Relaxed point defects in La3ScO6 (R-3)

Each is one defect in a periodic cell, named by the atoms that it adds and removes. Nearby atoms may have rearranged, and its site needn't be the most stable one. Unless it was free, the lattice is the bulk crystal's, which may come from another functional.

One interstitial Mn atom (La18MnO36Sc6, charge +3, atomic moments summing to 3.8 μB), loosely relaxed in r2SCAN:
61
Lattice="5.0038 -8.6668 0 -5.0038 -8.6668 0 0 0 -11.4247" pbc="T T T"
Sc 0.001 -0.026 -11.311
O -1.229 -12.959 -10.686
O 1.819 -11.975 -10.702
O -0.542 -9.817 -10.704
La 1.045 -8.062 -9.966
La -2.498 -5.584 -9.967
La 1.44 -3.797 -10.009
O 0.591 -1.575 -9.901
Sc 0.019 -11.577 -9.612
O 3.523 -8.436 -9.589
O -4.057 -7.516 -9.555
La 3.282 -10.873 -9.227
La -2.254 -9.147 -9.242
La -1.034 -14.702 -9.096
O -0.945 -7.194 -8.972
O -0.744 -4.317 -8.973
O 1.639 -5.947 -8.942
O 0.748 -13.268 -8.481
O -1.845 -11.347 -8.489
O 1.14 -10.098 -8.507
Mn 4.99 -8.649 -8.218
Sc -0.014 -5.795 -7.622
O 3.978 -9.827 -7.092
O -3.486 -8.917 -7.09
O -0.677 -15.598 -6.852
O 0.642 -7.349 -6.313
O -1.677 -5.555 -6.303
O 1.023 -4.424 -6.331
La 0.943 -13.854 -6.185
La -2.498 -11.219 -6.213
La 1.534 -9.568 -6.234
Sc -0.022 -17.288 -5.48
La 2.464 -6.109 -5.282
O -1.06 -12.87 -5.202
O 1.713 -11.746 -5.206
O -0.661 -9.957 -5.237
La -1.501 -7.712 -5.24
La -0.927 -3.504 -5.234
O 3.125 -8.414 -4.621
O -3.807 -7.202 -4.607
O 0.678 -1.739 -4.638
Sc -0.007 -11.53 -3.892
O -1.162 -7.261 -2.997
O 1.902 -6.066 -2.988
O -0.686 -4.007 -2.996
O 0.632 -13.152 -2.609
O -1.706 -11.277 -2.59
O 1.069 -10.209 -2.582
La 2.559 -8.319 -2.317
La -3.475 -6.722 -2.304
La 0.931 -2.273 -2.309
Sc 0.022 -5.782 -1.91
La -1.533 -13.475 -1.53
La 2.437 -11.942 -1.532
La -0.872 -9.249 -1.521
O -0.619 -15.747 -1.058
O 3.927 -9.993 -1.071
O -3.297 -8.88 -1.046
O 1.156 -4.238 -0.876
O 0.776 -7.533 -0.83
O -1.903 -5.567 -0.839

One interstitial Mn atom (La18MnO36Sc6, charge +1, atomic moments summing to 3.8 μB), loosely relaxed in r2SCAN:
61
Lattice="5.0038 -8.6668 0 -5.0038 -8.6668 0 0 0 -11.4247" pbc="T T T"
Sc -5 -8.666 -11.297
O -1.21 -12.98 -10.655
O 1.832 -11.895 -10.663
O -0.62 -9.801 -10.662
La 1.001 -8.054 -9.972
La -2.478 -5.498 -9.97
La 1.479 -3.769 -9.967
O 3.371 -8.421 -9.923
O -3.975 -7.382 -9.898
O 0.599 -1.52 -9.878
Sc -0.001 -11.561 -9.57
La -0.987 -14.834 -9.158
La 3.316 -10.771 -9.171
La -2.326 -9.071 -9.164
O -0.986 -7.13 -8.951
O 1.669 -5.947 -8.945
O -0.682 -4.244 -8.95
O 0.72 -13.279 -8.47
O -1.849 -11.318 -8.469
O 1.13 -10.069 -8.47
Mn -4.993 -8.683 -7.862
Sc 0.002 -5.777 -7.629
O -0.683 -15.619 -6.86
O 3.86 -10.133 -6.864
O -3.157 -8.925 -6.859
O 0.643 -7.35 -6.332
O -1.681 -5.547 -6.338
O 1.046 -4.438 -6.332
La 0.943 -13.867 -6.17
La -2.471 -11.208 -6.168
La 1.541 -9.589 -6.168
Sc -4.999 -8.665 -5.39
La -1.521 -7.726 -5.284
La 2.457 -6.13 -5.283
La -0.921 -3.488 -5.282
O -1.043 -12.903 -5.153
O 1.697 -11.79 -5.144
O -0.636 -9.977 -5.148
O 3.065 -8.395 -4.585
O -3.79 -7.12 -4.585
O 0.736 -1.821 -4.586
Sc 0.005 -11.558 -3.844
O -1.169 -7.274 -2.992
O 1.886 -6.049 -2.992
O -0.7 -4.015 -2.991
O 0.624 -13.149 -2.54
O -1.686 -11.304 -2.547
O 1.073 -10.225 -2.54
La 2.558 -8.314 -2.292
La -3.468 -6.725 -2.291
La 0.925 -2.293 -2.292
Sc 0.004 -5.78 -1.92
La -1.553 -13.492 -1.509
La 2.461 -11.94 -1.514
La -0.897 -9.25 -1.515
O -0.631 -15.745 -1.155
O 3.951 -10.019 -1.146
O -3.297 -8.911 -1.137
O 0.736 -7.529 -0.834
O -1.878 -5.543 -0.831
O 1.15 -4.263 -0.827

One interstitial Mn atom (La18MnO36Sc6, charge -1, atomic moments summing to 2.4 μB), loosely relaxed in r2SCAN:
61
Lattice="5.0038 -8.6668 0 -5.0038 -8.6668 0 0 0 -11.4247" pbc="T T T"
O 1.832 -11.87 -10.708
O -0.749 -9.827 -10.659
O -1.163 -13.114 -10.582
O 0.683 -1.632 -10.475
O 3.254 -8.396 -10.367
O -3.955 -7.309 -10.288
La 0.885 -8.091 -9.969
La -2.475 -5.448 -9.976
La 1.593 -3.835 -9.878
Sc -0.003 -11.597 -9.565
La 3.464 -10.65 -9.397
La -2.612 -9.071 -9.175
La -0.897 -15.201 -8.988
O -0.619 -4.278 -9.036
O -1.08 -7.153 -8.913
O 1.722 -6.074 -8.866
O 1.187 -10.068 -8.56
O 0.721 -13.375 -8.473
O -1.729 -11.294 -8.417
Sc -0.01 -5.777 -7.648
Mn 0.17 -0.881 -7.288
O 3.602 -10.467 -7.014
O -3.136 -8.754 -6.757
O -0.705 -15.461 -6.584
La 1.531 -9.6 -6.254
O 0.643 -7.348 -6.339
O -1.657 -5.491 -6.342
O 1.04 -4.44 -6.318
La 0.945 -13.779 -6.159
La -2.472 -11.149 -6.194
La -1.498 -7.682 -5.289
La 2.428 -6.07 -5.264
La -0.905 -3.441 -5.29
Sc 0.025 -17.06 -5.157
O -1.062 -12.841 -5.117
O 1.691 -11.739 -5.068
O -0.615 -9.936 -5.14
O 3.034 -8.406 -4.595
O -3.679 -6.923 -4.54
O 0.667 -1.665 -4.532
Sc -0.033 -11.518 -3.822
O -1.114 -7.238 -2.997
O 1.87 -6.007 -2.966
O -0.686 -4.027 -2.99
O 0.62 -13.082 -2.504
O -1.699 -11.318 -2.503
O 1.002 -10.192 -2.498
La 2.461 -8.279 -2.301
La -3.391 -6.621 -2.276
La 0.928 -2.341 -2.252
Sc 0.021 -5.755 -1.883
La 2.458 -11.892 -1.554
O -0.623 -15.743 -1.46
La -0.959 -9.231 -1.501
La -1.525 -13.518 -1.44
O 3.907 -9.992 -1.388
O -3.327 -8.86 -1.437
O 0.656 -7.524 -0.814
O -1.841 -5.471 -0.826
O 1.194 -4.319 -0.777
Sc -0.008 -17.28 -0.131

One interstitial Mn atom (La18MnO36Sc6, charge -3, atomic moments summing to 3.4 μB), loosely relaxed in r2SCAN:
61
Lattice="5.0038 -8.6668 0 -5.0038 -8.6668 0 0 0 -11.4247" pbc="T T T"
O -1.109 -13.049 -10.678
O -0.625 -9.803 -10.732
O -3.921 -7.223 -10.707
O 1.918 -11.806 -10.575
O 0.63 -1.689 -10.439
O 3.307 -8.455 -10.295
La 0.963 -8.075 -9.984
La 1.577 -3.849 -9.947
La -2.506 -5.386 -9.813
Sc 0.037 -11.527 -9.575
La -2.557 -8.976 -9.41
La -0.793 -15.097 -9.183
O -0.954 -7.035 -9.076
La 3.653 -10.486 -8.939
O 1.755 -6.023 -8.859
O -0.602 -4.131 -8.858
O -1.889 -11.252 -8.588
O 1.218 -9.982 -8.484
O 0.594 -13.106 -8.369
Sc 0.004 -5.791 -7.646
Mn -4.179 -8.068 -7.372
O -2.515 -8.921 -7.005
O -0.784 -15.686 -6.699
O 3.596 -10.296 -6.575
O 1.026 -4.421 -6.35
La -2.481 -11.153 -6.276
O 0.558 -7.348 -6.334
O -1.685 -5.531 -6.338
La 0.878 -13.942 -6.204
La 1.393 -9.641 -6.151
La -1.614 -7.699 -5.254
La 2.398 -6.114 -5.328
La -0.984 -3.526 -5.268
Sc 4.785 -8.729 -5.234
O -1.109 -12.892 -5.136
O 1.622 -11.86 -5.069
O -0.706 -9.996 -4.982
O 2.793 -8.382 -4.604
O 0.742 -1.816 -4.629
O -3.941 -7.287 -4.369
Sc -0.03 -11.635 -3.816
O 1.809 -6.01 -3.023
O -0.741 -4.057 -2.957
O -1.188 -7.25 -2.924
O 0.636 -13.16 -2.453
O -1.696 -11.401 -2.482
O 1.006 -10.273 -2.491
La 2.425 -8.312 -2.344
La 0.936 -2.403 -2.33
La -3.448 -6.718 -2.11
Sc -0.033 -5.78 -1.87
La -0.935 -9.289 -1.558
O -0.736 -15.816 -1.46
La -1.547 -13.576 -1.496
O 3.921 -10.024 -1.497
La 2.453 -11.903 -1.418
O -3.308 -9.02 -1.411
O 0.684 -7.531 -0.843
O 1.191 -4.35 -0.806
O -1.816 -5.444 -0.735
Sc 4.933 -8.737 -0.148

One interstitial Mn atom (La18MnO36Sc6, charge +5, atomic moments summing to 2 μB), loosely relaxed in r2SCAN:
61
Lattice="5.0038 -8.6668 0 -5.0038 -8.6668 0 0 0 -11.4247" pbc="T T T"
Sc 4.997 -8.661 -11.285
O -1.279 -12.898 -10.707
O 1.799 -11.992 -10.709
O -0.517 -9.781 -10.713
La 1.065 -8.026 -9.984
La -2.484 -5.576 -9.982
La 1.411 -3.734 -9.984
Sc 0.001 -11.567 -9.632
O 3.52 -8.419 -9.558
O -4.059 -7.514 -9.541
O 0.514 -1.403 -9.544
La -1.031 -14.695 -9.205
La 3.226 -10.875 -9.218
La -2.21 -9.101 -9.235
O -0.916 -7.169 -8.979
O 1.654 -5.875 -8.977
O -0.752 -4.295 -8.978
O 0.717 -13.261 -8.51
O -1.839 -11.329 -8.518
O 1.104 -10.082 -8.517
Mn 0.002 -0.009 -8.22
Sc -0.004 -5.781 -7.623
O -0.516 -15.882 -7.108
O 3.999 -9.842 -7.111
O -3.481 -8.954 -7.116
O 0.652 -7.34 -6.309
O -1.675 -5.564 -6.312
O 1.029 -4.433 -6.313
La 0.969 -13.884 -6.226
La -2.492 -11.226 -6.232
La 1.535 -9.56 -6.227
Sc -4.999 -8.663 -5.473
O -1.042 -12.919 -5.254
O -0.652 -9.975 -5.252
O 1.707 -11.782 -5.249
La -1.493 -7.719 -5.225
La 2.425 -6.1 -5.227
La -0.924 -3.514 -5.23
O 3.151 -8.385 -4.631
O -3.826 -7.202 -4.629
O 0.694 -1.746 -4.629
Sc 0.007 -11.562 -3.917
O -1.188 -7.27 -2.979
O 1.882 -6.067 -2.984
O -0.689 -4.003 -2.985
O 0.621 -13.167 -2.609
O -1.702 -11.289 -2.616
O 1.079 -10.212 -2.617
La 2.558 -8.33 -2.304
La -3.49 -6.717 -2.298
La 0.928 -2.285 -2.295
Sc -0.003 -5.773 -1.891
La -1.55 -13.464 -1.53
La 2.429 -11.947 -1.537
La -0.876 -9.26 -1.538
O -0.626 -15.729 -0.985
O 3.933 -10.009 -0.983
O -3.293 -8.925 -0.954
O 0.778 -7.536 -0.846
O -1.914 -5.567 -0.848
O 1.137 -4.223 -0.844

One interstitial Mn atom (La18MnO36Sc6, charge +7, atomic moments summing to 3.7 μB), loosely relaxed in r2SCAN:
61
Lattice="5.0038 -8.6668 0 -5.0038 -8.6668 0 0 0 -11.4247" pbc="T T T"
Sc 4.987 -8.661 -11.229
O -1.303 -12.904 -10.677
O 1.793 -12.032 -10.708
O -0.448 -9.804 -10.718
La 1.096 -8.005 -9.986
La -2.489 -5.593 -9.966
La 1.373 -3.739 -9.991
Sc 0.017 -11.599 -9.627
O 3.521 -8.411 -9.509
O 0.53 -1.412 -9.485
O -4.088 -7.536 -9.448
La 3.222 -10.877 -9.252
La -2.184 -9.124 -9.307
La -1.056 -14.694 -9.128
O -0.915 -7.199 -8.964
O 1.633 -5.871 -8.958
O -0.778 -4.303 -8.954
O 0.717 -13.269 -8.488
O -1.833 -11.336 -8.535
O 1.105 -10.089 -8.529
Mn -4.95 -8.686 -8.147
Sc -0.013 -5.791 -7.613
O -0.469 -15.884 -7.052
O 3.997 -9.782 -7.145
O -3.479 -8.942 -7.141
O 0.646 -7.334 -6.285
O -1.675 -5.576 -6.29
O 1.02 -4.431 -6.315
La 0.993 -13.874 -6.201
La -2.473 -11.243 -6.242
La 1.51 -9.552 -6.217
Sc -0.021 -17.269 -5.406
O -1.038 -12.915 -5.242
O 1.721 -11.762 -5.244
O -0.652 -9.981 -5.248
La -1.487 -7.725 -5.198
La 2.4 -6.096 -5.201
La -0.926 -3.526 -5.215
O 0.689 -1.728 -4.678
O 3.13 -8.379 -4.609
O -3.818 -7.192 -4.592
Sc 0.025 -11.561 -3.906
O -1.175 -7.274 -2.955
O -0.668 -3.98 -2.978
O 1.898 -6.065 -2.948
O 0.613 -13.166 -2.605
O -1.695 -11.278 -2.631
O 1.087 -10.222 -2.604
La 2.576 -8.334 -2.276
La -3.492 -6.715 -2.262
La 0.935 -2.267 -2.287
Sc 0.001 -5.756 -1.892
La -1.552 -13.456 -1.502
La 2.438 -11.96 -1.53
La -0.858 -9.26 -1.524
O -0.615 -15.744 -0.973
O 3.944 -10.02 -0.941
O -3.264 -8.934 -0.853
O 0.767 -7.52 -0.84
O -1.893 -5.566 -0.835
O 1.13 -4.198 -0.848

One interstitial Mn atom (La18MnO36Sc6, charge -2, atomic moments summing to 2.8 μB), loosely relaxed in r2SCAN:
61
Lattice="5.0038 -8.6668 0 -5.0038 -8.6668 0 0 0 -11.4247" pbc="T T T"
O 1.822 -11.878 -10.719
O -0.762 -9.831 -10.651
O -1.174 -13.102 -10.593
O 3.234 -8.393 -10.471
O 0.682 -1.632 -10.549
O -3.971 -7.319 -10.277
La -2.489 -5.453 -9.969
La 0.882 -8.112 -9.938
La 1.59 -3.839 -9.859
Sc -0.01 -11.614 -9.569
La 3.471 -10.636 -9.406
La -2.659 -9.095 -9.16
O -0.615 -4.316 -9.065
La -0.916 -15.262 -8.937
O -1.099 -7.179 -8.882
O 1.713 -6.078 -8.865
O 1.176 -10.1 -8.56
O 0.722 -13.39 -8.48
O -1.714 -11.304 -8.403
Sc -0.015 -5.785 -7.647
Mn 0.104 -1.009 -7.298
O 3.57 -10.689 -7.008
O -3.218 -8.778 -6.769
O -0.673 -15.33 -6.545
La 1.587 -9.598 -6.292
O 0.638 -7.34 -6.323
O -1.656 -5.504 -6.34
O 1.053 -4.455 -6.326
La 0.957 -13.714 -6.163
La -2.464 -11.149 -6.194
La -1.502 -7.701 -5.312
La 2.436 -6.063 -5.26
La -0.883 -3.477 -5.256
Sc 0.035 -17.027 -5.245
O -1.063 -12.815 -5.068
O -0.596 -9.925 -5.143
O 1.712 -11.724 -4.997
O 3.074 -8.388 -4.599
O -3.666 -6.908 -4.562
O 0.674 -1.658 -4.531
Sc -0.025 -11.483 -3.812
O -1.099 -7.224 -3.017
O 1.869 -5.994 -2.957
O -0.674 -4.019 -2.947
O 0.628 -13.06 -2.487
O -1.693 -11.295 -2.478
O 0.999 -10.164 -2.462
La 2.462 -8.263 -2.298
La -3.381 -6.597 -2.303
La 0.938 -2.317 -2.237
Sc 0.028 -5.744 -1.864
O -0.606 -15.724 -1.503
La 2.459 -11.877 -1.546
La -0.965 -9.209 -1.478
O -3.32 -8.823 -1.464
La -1.514 -13.504 -1.436
O 3.912 -9.975 -1.44
O 0.649 -7.512 -0.8
O -1.845 -5.475 -0.822
O 1.202 -4.317 -0.772
Sc -0.006 -17.256 -0.154

One interstitial Mn atom (La18MnO36Sc6, atomic moments summing to 2.9 μB), loosely relaxed in r2SCAN:
61
Lattice="5.0038 -8.6668 0 -5.0038 -8.6668 0 0 0 -11.4247" pbc="T T T"
O 1.81 -11.874 -10.702
O -0.719 -9.826 -10.671
O -1.179 -13.126 -10.573
O 3.282 -8.386 -10.26
O 0.658 -1.597 -10.342
O -3.973 -7.313 -10.195
La 0.908 -8.068 -9.972
La -2.489 -5.439 -9.978
La 1.547 -3.833 -9.942
Sc -0.029 -11.599 -9.568
La 3.403 -10.662 -9.376
La -2.518 -9.04 -9.244
La -0.915 -15.132 -8.978
O -1.059 -7.125 -8.954
O -0.638 -4.248 -9.033
O 1.712 -6.04 -8.887
O 0.697 -13.341 -8.461
O -1.826 -11.292 -8.465
O 1.154 -10.067 -8.545
Sc -0.015 -5.766 -7.659
Mn 0.282 -1.048 -7.24
O 3.637 -10.493 -7.015
O -3.05 -8.889 -6.879
O -0.73 -15.441 -6.583
O 0.632 -7.355 -6.361
O -1.669 -5.514 -6.351
O 1.041 -4.428 -6.332
La 0.946 -13.765 -6.154
La -2.411 -11.205 -6.176
La 1.521 -9.613 -6.249
La -1.494 -7.698 -5.303
La 2.385 -6.064 -5.255
La -0.904 -3.468 -5.279
Sc -0.058 -17.025 -5.234
O -1.053 -12.86 -5.091
O 1.7 -11.742 -5.072
O -0.61 -9.948 -5.144
O 3.017 -8.387 -4.597
O -3.717 -6.992 -4.575
O 0.64 -1.6 -4.58
Sc -0.007 -11.521 -3.811
O -1.123 -7.238 -3.012
O 1.881 -6.01 -2.952
O -0.676 -4.008 -2.982
O 0.637 -13.095 -2.515
O -1.7 -11.298 -2.53
O 1.023 -10.195 -2.499
La 2.479 -8.286 -2.29
La -3.401 -6.644 -2.285
La 0.927 -2.295 -2.304
Sc 0.023 -5.745 -1.895
La -1.515 -13.491 -1.458
La 2.469 -11.893 -1.548
La -0.937 -9.226 -1.515
O -0.622 -15.74 -1.414
O -3.31 -8.861 -1.351
O 3.922 -9.991 -1.325
O 0.681 -7.513 -0.821
O -1.851 -5.484 -0.833
O 1.192 -4.28 -0.815
Sc -0.007 -17.281 -0.073

One interstitial Mn atom (La18MnO36Sc6, charge +2, atomic moments summing to 4.7 μB), loosely relaxed in r2SCAN:
61
Lattice="5.0038 -8.6668 0 -5.0038 -8.6668 0 0 0 -11.4247" pbc="T T T"
Sc -0.001 -0.001 -11.31
O -1.224 -12.948 -10.69
O 1.825 -11.917 -10.684
O -0.593 -9.799 -10.687
La 1.015 -8.048 -9.984
La -2.479 -5.528 -9.983
La 1.455 -3.765 -9.987
O 3.411 -8.417 -9.816
O -3.991 -7.415 -9.812
O 0.588 -1.512 -9.834
Sc 0.002 -11.554 -9.595
La -0.999 -14.766 -9.192
La 3.291 -10.811 -9.181
La -2.279 -9.085 -9.186
O -0.961 -7.141 -8.956
O -0.702 -4.266 -8.954
O 1.665 -5.929 -8.949
O 0.723 -13.27 -8.488
O -1.85 -11.329 -8.483
O 1.125 -10.073 -8.484
Mn -0.004 -17.317 -8.117
Sc 0 -5.78 -7.627
O -0.641 -15.703 -6.923
O 3.912 -10.037 -6.915
O -3.278 -8.933 -6.917
O 0.648 -7.352 -6.319
O -1.69 -5.556 -6.329
O 1.037 -4.436 -6.319
La 0.934 -13.88 -6.205
La -2.484 -11.213 -6.196
La 1.546 -9.587 -6.199
Sc 0.001 -0.006 -5.436
La -1.528 -7.734 -5.285
La 2.463 -6.124 -5.285
La -0.93 -3.486 -5.282
O -1.044 -12.909 -5.195
O 1.695 -11.791 -5.191
O -0.648 -9.976 -5.198
O 3.139 -8.396 -4.59
O -3.836 -7.19 -4.591
O 0.695 -1.753 -4.592
Sc 0.001 -11.555 -3.88
O -1.183 -7.273 -3.008
O 1.884 -6.059 -3.007
O -0.703 -4.009 -3.006
O 0.627 -13.151 -2.576
O -1.699 -11.299 -2.583
O 1.068 -10.215 -2.577
La 2.556 -8.318 -2.295
La -3.474 -6.723 -2.297
La 0.918 -2.295 -2.299
Sc 0 -5.779 -1.931
La -1.548 -13.48 -1.535
La 2.446 -11.931 -1.531
La -0.896 -9.253 -1.53
O -0.635 -15.742 -1.115
O 3.947 -10.01 -1.12
O -3.309 -8.909 -1.115
O 0.746 -7.533 -0.852
O -1.895 -5.546 -0.85
O 1.146 -4.256 -0.854

One interstitial Mn atom (La18MnO36Sc6, charge +4, atomic moments summing to 2.9 μB), loosely relaxed in r2SCAN:
61
Lattice="5.0038 -8.6668 0 -5.0038 -8.6668 0 0 0 -11.4247" pbc="T T T"
Sc 5.003 -8.665 -11.271
O -1.27 -12.901 -10.715
O 1.795 -11.985 -10.715
O -0.525 -9.789 -10.715
La 1.067 -8.026 -9.982
La -2.487 -5.576 -9.982
La 1.412 -3.728 -9.985
Sc 0 -11.56 -9.633
O 3.522 -8.415 -9.546
O -4.047 -7.508 -9.534
O 0.526 -1.405 -9.542
La -1.029 -14.684 -9.202
La 3.219 -10.874 -9.212
La -2.193 -9.111 -9.209
O -0.914 -7.165 -8.976
O 1.655 -5.869 -8.972
O -0.749 -4.294 -8.972
O 0.727 -13.263 -8.504
O -1.844 -11.337 -8.504
O 1.112 -10.074 -8.505
Mn -5.002 -8.666 -8.224
Sc -0.001 -5.779 -7.625
O -0.515 -15.874 -7.101
O 3.997 -9.844 -7.106
O -3.484 -8.95 -7.106
O 0.649 -7.342 -6.313
O -1.677 -5.564 -6.315
O 1.029 -4.438 -6.309
La 0.969 -13.877 -6.225
La -2.497 -11.229 -6.227
La 1.529 -9.559 -6.226
Sc 0 -0.001 -5.477
O -1.044 -12.923 -5.259
O -0.66 -9.973 -5.256
O 1.707 -11.777 -5.249
La -1.496 -7.718 -5.237
La 2.432 -6.115 -5.237
La -0.928 -3.518 -5.235
O 3.146 -8.39 -4.628
O -3.828 -7.201 -4.627
O 0.684 -1.752 -4.628
Sc 0.001 -11.556 -3.917
O -1.189 -7.265 -2.994
O 1.881 -6.067 -2.997
O -0.688 -4.004 -2.992
O 0.619 -13.166 -2.616
O -1.707 -11.29 -2.622
O 1.086 -10.217 -2.618
La 2.554 -8.321 -2.301
La -3.482 -6.718 -2.299
La 0.929 -2.286 -2.296
Sc 0.001 -5.779 -1.905
La -1.56 -13.462 -1.537
La 2.43 -11.959 -1.532
La -0.869 -9.26 -1.534
O -0.624 -15.739 -0.991
O 3.932 -10.006 -0.981
O -3.303 -8.921 -0.976
O 0.78 -7.538 -0.845
O -1.911 -5.577 -0.845
O 1.133 -4.222 -0.846

One interstitial Mn atom (La18MnO36Sc6, charge +6, atomic moments summing to 1.1 μB), loosely relaxed in r2SCAN:
61
Lattice="5.0038 -8.6668 0 -5.0038 -8.6668 0 0 0 -11.4247" pbc="T T T"
Sc 4.998 -8.659 -11.277
O -1.291 -12.895 -10.697
O 1.799 -12.005 -10.714
O -0.503 -9.79 -10.713
La 1.072 -8.026 -9.991
La -2.485 -5.578 -9.983
La 1.401 -3.733 -9.995
Sc 0.005 -11.579 -9.634
O 3.529 -8.426 -9.545
O -4.062 -7.519 -9.529
O 0.52 -1.404 -9.539
La -2.205 -9.099 -9.25
La -1.037 -14.705 -9.194
La 3.229 -10.877 -9.241
O -0.911 -7.175 -8.984
O 1.649 -5.875 -8.981
O -0.753 -4.296 -8.978
O 0.715 -13.265 -8.508
O -1.836 -11.333 -8.529
O 1.099 -10.086 -8.53
Mn -4.991 -8.682 -8.203
Sc -0.004 -5.785 -7.627
O -0.517 -15.886 -7.087
O 3.998 -9.847 -7.121
O -3.484 -8.953 -7.119
O 0.648 -7.337 -6.307
O -1.679 -5.57 -6.313
O 1.025 -4.437 -6.315
La 0.973 -13.881 -6.225
La -2.494 -11.228 -6.239
La 1.53 -9.558 -6.239
Sc 0.001 -17.318 -5.461
O -1.042 -12.913 -5.261
O 1.704 -11.772 -5.252
O -0.651 -9.976 -5.255
La -1.488 -7.724 -5.215
La 2.422 -6.101 -5.227
La -0.925 -3.508 -5.236
O 3.145 -8.385 -4.628
O -3.824 -7.203 -4.625
O 0.696 -1.742 -4.632
Sc 0.005 -11.56 -3.922
O -1.188 -7.27 -2.974
O 1.894 -6.065 -2.976
O -0.683 -3.991 -2.99
O 0.616 -13.162 -2.614
O -1.703 -11.29 -2.621
O 1.076 -10.215 -2.608
La 2.563 -8.325 -2.296
La -3.496 -6.712 -2.292
La 0.927 -2.277 -2.297
Sc 0.006 -5.769 -1.902
La -1.547 -13.461 -1.527
La 2.435 -11.944 -1.546
La -0.88 -9.262 -1.528
O -0.628 -15.726 -0.977
O 3.928 -10.008 -0.971
O -3.28 -8.925 -0.929
O -1.911 -5.563 -0.862
O 0.765 -7.528 -0.85
O 1.13 -4.221 -0.849
